Relaxed structures from a DFT study of the (32-51) twin boundary in WC-type WC

They can include metastable forms and reference structures, such as a clean host or a free molecule. Learned potentials proposed many of the starting structures, and made any amorphous part.

One form of the boundary (42 C and 42 W atoms), relaxed in r2SCAN:
84
Lattice="5.7872 0 0 0.5801 6.3492 0 0 0 24.6071" pbc="T T T"
C 5.508 4.311 0.239
W 3.348 3.91 0.339
C 4.121 1.906 0.805
W 1.959 1.501 0.892
C 3.312 5.839 1.377
W 1.151 5.44 1.461
C 1.934 3.452 1.94
W 5.545 3.042 2.034
C 0.53 1.025 2.474
W 4.151 0.635 2.588
C 5.499 4.95 3.079
W 3.351 4.584 3.219
C 4.131 2.611 3.645
W 1.94 2.18 3.707
C 2.676 0.24 4.158
W 1.132 6.064 4.243
C 1.943 4.125 4.764
C 0.414 1.63 5.018
W 5.605 3.657 4.962
W 4.182 1.229 5.347
C 5.206 5.522 5.817
W 1.618 1.222 6.548
W 2.933 3.735 6.819
C 0.904 3.257 6.968
C 2.36 5.74 7.507
W 4.412 6.184 7.611
C 3.086 1.874 8.005
W 5.214 2.255 8.086
C 4.452 4.216 8.541
W 0.84 4.635 8.631
C 5.259 0.307 9.136
W 1.635 0.694 9.268
C 0.861 2.724 9.714
W 3.025 3.111 9.798
C 2.24 5.098 10.271
W 4.407 5.508 10.38
C 3.061 1.175 10.847
W 5.215 1.574 10.937
C 4.447 3.572 11.409
W 0.819 3.976 11.5
C 5.836 5.985 11.97
W 1.63 0.035 12.074
C 0.859 2.038 12.542
W 3.019 2.439 12.642
C 2.246 4.443 13.108
W 4.408 4.848 13.196
C 3.055 0.51 13.68
W 5.216 0.909 13.764
C 4.434 2.897 14.243
W 0.822 3.307 14.338
C 5.837 5.324 14.777
W 2.217 5.714 14.891
C 0.868 1.399 15.382
W 3.016 1.765 15.523
C 2.237 3.738 15.949
W 4.428 4.169 16.01
W 5.235 0.285 16.546
C 3.692 6.109 16.461
C 4.424 2.224 17.068
W 0.762 2.692 17.266
C 5.953 4.719 17.321
W 2.186 5.12 17.651
C 1.161 0.827 18.121
W 4.749 5.127 18.852
W 3.434 2.615 19.123
C 5.464 3.093 19.272
C 4.007 0.61 19.811
W 1.956 0.166 19.915
C 3.281 4.475 20.308
W 1.153 4.095 20.39
C 1.915 2.133 20.845
W 5.527 1.714 20.934
C 1.108 6.042 21.44
W 4.733 5.655 21.572
C 5.506 3.625 22.017
W 3.342 3.238 22.102
C 4.127 1.251 22.575
W 1.96 0.842 22.684
W 1.152 4.775 23.24
C 3.307 5.175 23.151
C 1.921 2.777 23.713
W 5.548 2.373 23.804
C 0.531 0.364 24.273
W 4.738 6.314 24.377

One form of the boundary (84 C and 84 W atoms), relaxed in r2SCAN:
168
Lattice="11.5745 0 0 0.5801 6.3492 0 0 0 24.3484" pbc="T T T"
W 0.413 4.173 0.054
W 6.201 4.176 0.065
C 1.19 2.169 0.536
C 6.973 2.167 0.527
W 4.815 1.774 0.63
W 10.598 1.763 0.601
C 6.161 6.109 1.108
C 11.95 6.104 1.089
W 4.008 5.712 1.191
W 9.784 5.696 1.155
C 10.567 3.705 1.64
C 4.792 3.721 1.679
W 2.618 3.312 1.768
W 8.395 3.298 1.752
C 3.382 1.338 2.226
C 9.16 1.294 2.152
W 1.222 0.9 2.323
W 7.003 0.894 2.318
C 2.564 5.234 2.811
C 8.336 5.192 2.8
W 11.985 4.837 2.912
W 6.199 4.847 2.95
W 10.604 2.427 3.414
C 1.211 2.859 3.391
C 7.003 2.852 3.391
W 4.818 2.482 3.472
C 11.317 0.468 3.91
W 9.802 6.304 3.89
W 3.42 0.045 3.955
C 5.524 0.495 3.954
C 4.794 4.342 4.501
C 10.605 4.3 4.478
C 9.079 1.927 4.694
W 8.449 3.913 4.709
W 2.589 4.073 4.65
C 3.276 2.198 5.025
W 7.104 1.409 5.089
W 1.199 1.555 5.108
C 8.674 5.948 5.595
C 2.891 6.074 5.642
W 4.57 0.942 6.142
W 10.24 1.067 6.143
C 3.759 2.841 6.399
W 5.82 3.576 6.375
W 11.619 3.602 6.471
C 9.597 3.093 6.617
C 5.285 5.484 7.138
C 11.041 5.549 7.144
W 1.554 5.833 7.134
W 7.372 5.831 7.144
C 0.278 1.571 7.496
C 6.084 1.573 7.533
W 2.36 1.955 7.736
W 8.17 2.029 7.736
C 1.593 3.937 8.157
C 7.391 3.97 8.198
W 3.767 4.358 8.217
W 9.567 4.397 8.286
C 8.184 0.041 8.733
C 2.986 6.348 8.717
W 4.582 0.415 8.853
W 10.361 0.441 8.862
C 3.816 2.456 9.291
C 9.592 2.463 9.329
W 5.957 2.844 9.376
W 11.75 2.85 9.382
C 5.163 4.829 9.862
C 10.965 4.842 9.886
W 1.56 5.246 9.96
W 7.342 5.248 9.985
C 0.213 0.908 10.433
C 5.996 0.909 10.436
W 2.368 1.304 10.514
W 8.148 1.309 10.539
C 1.595 3.308 10.989
C 7.375 3.307 11.009
W 3.758 3.71 11.084
W 9.54 3.711 11.11
C 2.986 5.72 11.548
C 8.766 5.72 11.579
W 5.144 6.12 11.663
W 10.929 6.122 11.671
C 3.8 1.78 12.123
C 9.578 1.773 12.144
W 5.954 2.173 12.239
W 11.742 2.176 12.228
C 5.181 4.182 12.701
C 10.965 4.18 12.71
W 1.556 4.586 12.775
W 7.339 4.575 12.804
C 0.205 0.245 13.264
C 5.994 0.24 13.283
W 2.37 0.653 13.33
W 8.146 0.638 13.365
C 1.588 2.645 13.814
C 7.363 2.628 13.854
W 9.537 3.037 13.942
W 3.759 3.051 13.927
C 2.995 5.055 14.327
C 8.773 5.012 14.4
W 10.933 5.45 14.497
W 5.152 5.455 14.492
C 9.59 1.115 14.985
C 3.818 1.157 14.974
W 0.17 1.513 15.086
W 5.956 1.502 15.125
C 5.152 3.498 15.565
C 10.943 3.49 15.565
W 1.551 3.923 15.589
W 7.336 3.867 15.646
W 2.352 0.045 16.064
C 0.838 5.881 16.084
C 6.63 5.854 16.128
W 8.734 6.305 16.129
C 1.549 2.049 16.653
C 7.361 2.007 16.675
W 9.566 2.276 16.824
W 3.706 2.436 16.884
C 3.075 4.422 16.868
C 8.878 4.151 17.199
W 10.956 4.794 17.282
W 5.05 4.94 17.263
C 9.263 0.275 17.817
C 3.481 0.401 17.769
W 1.915 5.283 18.317
W 7.584 5.407 18.316
W 6.335 2.773 18.549
W 0.536 2.747 18.645
C 8.396 3.508 18.573
C 2.558 3.257 18.792
W 4.783 0.518 19.318
W 10.601 0.516 19.308
C 1.114 0.8 19.318
C 6.869 0.866 19.312
C 6.071 4.776 19.707
C 11.877 4.778 19.67
W 3.985 4.32 19.91
W 9.795 4.395 19.91
C 10.562 2.412 20.331
W 8.387 1.991 20.391
C 4.764 2.379 20.373
W 2.588 1.952 20.46
C 9.169 0.001 20.891
C 3.971 6.308 20.907
W 1.793 5.908 21.036
W 7.573 5.934 21.028
C 2.563 3.886 21.504
C 8.339 3.894 21.465
W 0.405 3.499 21.557
W 6.197 3.505 21.551
C 6.992 1.52 22.036
W 10.595 1.103 22.135
C 1.19 1.507 22.06
W 4.813 1.101 22.159
C 6.159 5.44 22.61
C 11.941 5.441 22.607
W 4.007 5.04 22.713
W 9.786 5.045 22.688
C 4.78 3.043 23.183
C 10.559 3.041 23.163
W 2.615 2.638 23.284
W 8.396 2.639 23.258
C 9.169 0.629 23.722
W 1.225 0.228 23.845
W 7.011 0.229 23.837
C 3.388 0.63 23.753
C 2.577 4.576 24.318
C 8.355 4.569 24.297

One form of the boundary (42 C and 42 W atoms), relaxed in r2SCAN:
84
Lattice="5.7872 0 0 0.5801 6.3492 0 0 0 24.6222" pbc="T T T"
C 5.177 2.101 0.212
W 3.017 1.707 0.325
C 4.377 6.052 0.784
W 2.209 5.652 0.883
W 0.819 3.236 1.425
C 2.974 3.636 1.356
C 1.597 1.236 1.932
W 5.218 0.835 2.018
W 4.398 4.771 2.542
C 0.795 5.202 2.455
C 5.156 2.741 3.058
W 3.013 2.375 3.182
C 3.823 0.371 3.674
W 2.232 6.327 3.758
W 0.789 3.919 4.159
C 2.934 4.325 4.193
C 1.548 1.974 4.663
W 5.31 1.509 4.928
W 4.502 5.237 5.269
C 0.802 5.841 5.379
C 5.502 3.337 6.109
W 2.008 3.415 6.387
C 1.19 5.515 6.777
W 3.236 5.998 7.142
C 2.112 1.671 7.525
W 4.184 2.029 7.524
C 3.385 4.026 8.018
W 5.553 4.436 8.008
C 4.208 0.106 8.558
W 0.564 0.508 8.63
C 5.593 2.499 9.102
W 1.971 2.904 9.24
C 1.182 4.923 9.677
W 3.351 5.302 9.823
C 1.991 0.964 10.269
W 4.163 1.365 10.363
C 3.39 3.374 10.841
W 5.549 3.779 10.909
C 4.776 5.779 11.401
W 1.149 6.181 11.485
C 5.585 1.836 11.955
W 1.958 2.238 12.056
C 1.19 4.248 12.523
W 3.351 4.642 12.636
C 1.99 0.297 13.095
W 4.158 0.697 13.194
C 3.393 2.713 13.667
W 5.548 3.113 13.736
C 4.771 5.113 14.243
W 1.149 5.514 14.33
C 5.572 1.148 14.766
W 1.97 1.578 14.853
C 1.212 3.608 15.369
W 3.354 3.974 15.493
C 2.544 5.978 15.986
W 4.136 0.022 16.069
C 3.433 2.024 16.505
W 5.578 2.43 16.47
C 4.82 4.376 16.974
W 1.057 4.84 17.239
W 1.865 1.113 17.58
C 5.566 0.508 17.69
C 0.865 3.012 18.42
W 4.359 2.935 18.698
C 5.178 0.834 19.088
W 3.131 0.351 19.453
W 2.184 4.321 19.835
C 4.255 4.678 19.836
W 0.814 1.914 20.319
C 2.982 2.323 20.329
W 5.804 5.841 20.942
C 2.159 6.243 20.869
C 0.775 3.85 21.413
W 4.396 3.445 21.551
C 5.185 1.427 21.988
W 3.017 1.047 22.135
C 4.376 5.385 22.58
W 2.204 4.984 22.674
W 0.818 2.57 23.22
C 2.977 2.975 23.152
C 1.591 0.57 23.712
W 5.218 0.168 23.796
C 0.782 4.513 24.266
W 4.409 4.111 24.368

One form of the boundary (42 C and 42 W atoms), relaxed in r2SCAN:
84
Lattice="5.7872 0 0 0.5801 6.3492 0 0 0 24.2977" pbc="T T T"
W 4.401 3.507 0.027
C 5.169 1.5 0.492
W 3.008 1.104 0.591
W 2.202 5.048 1.149
C 4.364 5.446 1.062
C 2.968 3.035 1.63
W 0.811 2.634 1.708
C 1.597 0.638 2.194
W 5.212 0.231 2.29
C 0.771 4.6 2.741
W 4.398 4.173 2.849
C 5.155 2.146 3.336
W 3.008 1.766 3.452
C 4.39 6.121 3.92
W 2.213 5.741 3.983
W 0.823 3.285 4.463
C 2.918 3.752 4.453
C 1.609 1.237 5.013
W 5.211 0.95 5.17
C 0.697 5.413 5.547
W 4.418 4.733 5.624
C 5.534 2.936 6.189
W 1.967 4.075 6.657
W 2.649 0.362 6.944
C 1.165 5.971 6.939
W 4.19 2.568 7.648
C 2.078 2.274 7.661
C 3.497 4.652 8.052
W 5.565 5.036 8.259
C 4.207 0.67 8.672
W 0.584 1.099 8.743
C 5.6 3.078 9.245
W 1.983 3.498 9.377
C 1.219 5.535 9.814
W 3.364 5.922 9.88
C 1.989 1.557 10.38
W 4.169 1.968 10.476
C 3.403 3.98 10.946
W 5.557 4.378 11.036
C 4.204 0.032 11.503
W 0.579 0.433 11.602
C 5.592 2.441 12.072
W 1.966 2.842 12.176
C 1.199 4.849 12.641
W 3.359 5.246 12.739
C 2.003 0.903 13.211
W 4.165 1.301 13.298
C 3.399 3.314 13.779
W 5.556 3.715 13.857
C 4.771 5.711 14.343
W 1.156 6.118 14.439
C 5.596 1.749 14.89
W 1.97 2.176 14.998
C 1.212 4.203 15.484
W 3.36 4.583 15.601
C 1.977 0.228 16.069
W 4.154 0.608 16.132
C 3.449 2.598 16.602
W 5.545 3.064 16.612
C 4.758 5.112 17.162
W 1.156 5.399 17.319
C 5.671 0.936 17.696
W 1.949 1.616 17.773
C 0.834 3.413 18.338
W 4.401 2.274 18.806
C 5.202 0.378 19.088
W 3.719 5.987 19.093
W 2.178 3.781 19.797
C 4.289 4.075 19.81
C 2.87 1.697 20.2
W 0.803 1.313 20.408
C 2.16 5.68 20.82
W 5.784 5.25 20.892
C 0.767 3.271 21.394
W 4.384 2.851 21.526
W 3.003 0.428 22.029
C 5.148 0.814 21.963
C 4.379 4.792 22.529
W 2.198 4.381 22.625
C 2.964 2.369 23.095
W 0.81 1.971 23.185
C 2.164 6.317 23.652
W 5.788 5.916 23.751
C 0.775 3.908 24.221

The cleaved cell (42 C and 42 W atoms, net moment 0.7 μB), relaxed in r2SCAN with forces of up to 0.27 eV/Å left:
84
Lattice="5.7872 0 0 0.5801 6.3492 0 0 0 37.6071" pbc="T T F"
W 1.593 1.394 6.935
C 0.931 3.244 7.358
W 2.925 3.73 7.409
C 2.343 5.752 7.825
W 4.359 6.161 7.941
C 3.072 1.799 8.329
W 5.248 2.23 8.46
C 4.449 4.257 8.897
W 0.832 4.643 8.981
C 5.261 0.3 9.462
W 1.629 0.691 9.608
C 0.849 2.699 10.076
W 3.017 3.104 10.154
C 2.244 5.103 10.628
W 4.411 5.512 10.711
C 3.057 1.17 11.194
W 5.211 1.569 11.288
C 4.443 3.573 11.758
W 0.817 3.975 11.851
C 5.832 5.979 12.316
W 1.626 0.031 12.424
C 0.857 2.035 12.891
W 3.016 2.434 12.992
C 2.244 4.44 13.456
W 4.407 4.845 13.544
C 3.053 0.505 14.029
W 5.213 0.905 14.114
C 4.431 2.893 14.593
W 0.819 3.304 14.687
C 5.834 5.32 15.125
W 2.213 5.711 15.241
C 0.865 1.396 15.734
W 3.013 1.762 15.873
C 2.232 3.736 16.3
W 4.423 4.167 16.361
C 3.686 6.107 16.811
W 5.23 0.283 16.896
C 4.421 2.224 17.417
W 0.761 2.69 17.614
C 5.948 4.713 17.669
W 2.18 5.121 18.001
C 1.136 0.819 18.475
W 4.753 5.132 19.202
W 3.439 2.619 19.478
C 5.467 3.096 19.623
C 4.008 0.614 20.162
W 1.957 0.168 20.263
W 1.156 4.098 20.742
C 3.286 4.48 20.659
C 1.919 2.137 21.193
W 5.532 1.718 21.284
C 1.112 6.046 21.79
W 4.735 5.66 21.922
C 5.51 3.629 22.368
W 3.346 3.242 22.452
C 4.13 1.255 22.925
W 1.965 0.846 23.035
C 3.311 5.179 23.501
W 1.156 4.78 23.59
C 1.924 2.779 24.062
W 5.552 2.377 24.152
C 0.535 0.371 24.626
W 4.744 6.318 24.728
C 5.515 4.317 25.193
W 3.353 3.913 25.293
C 4.125 1.909 25.762
W 1.961 1.505 25.855
C 3.317 5.846 26.333
W 1.159 5.448 26.418
C 1.935 3.449 26.888
W 5.545 3.05 26.988
C 0.545 1.036 27.459
W 4.162 0.643 27.558
C 5.514 4.984 28.019
W 3.334 4.583 28.146
C 4.119 2.594 28.606
W 1.946 2.168 28.679
C 2.72 0.257 29.096
W 1.189 6.086 29.262
C 1.809 4.104 29.533
W 5.615 3.691 29.78
C 0.387 1.696 30.116
W 4.29 1.015 30.342
C 5.365 5.55 30.672
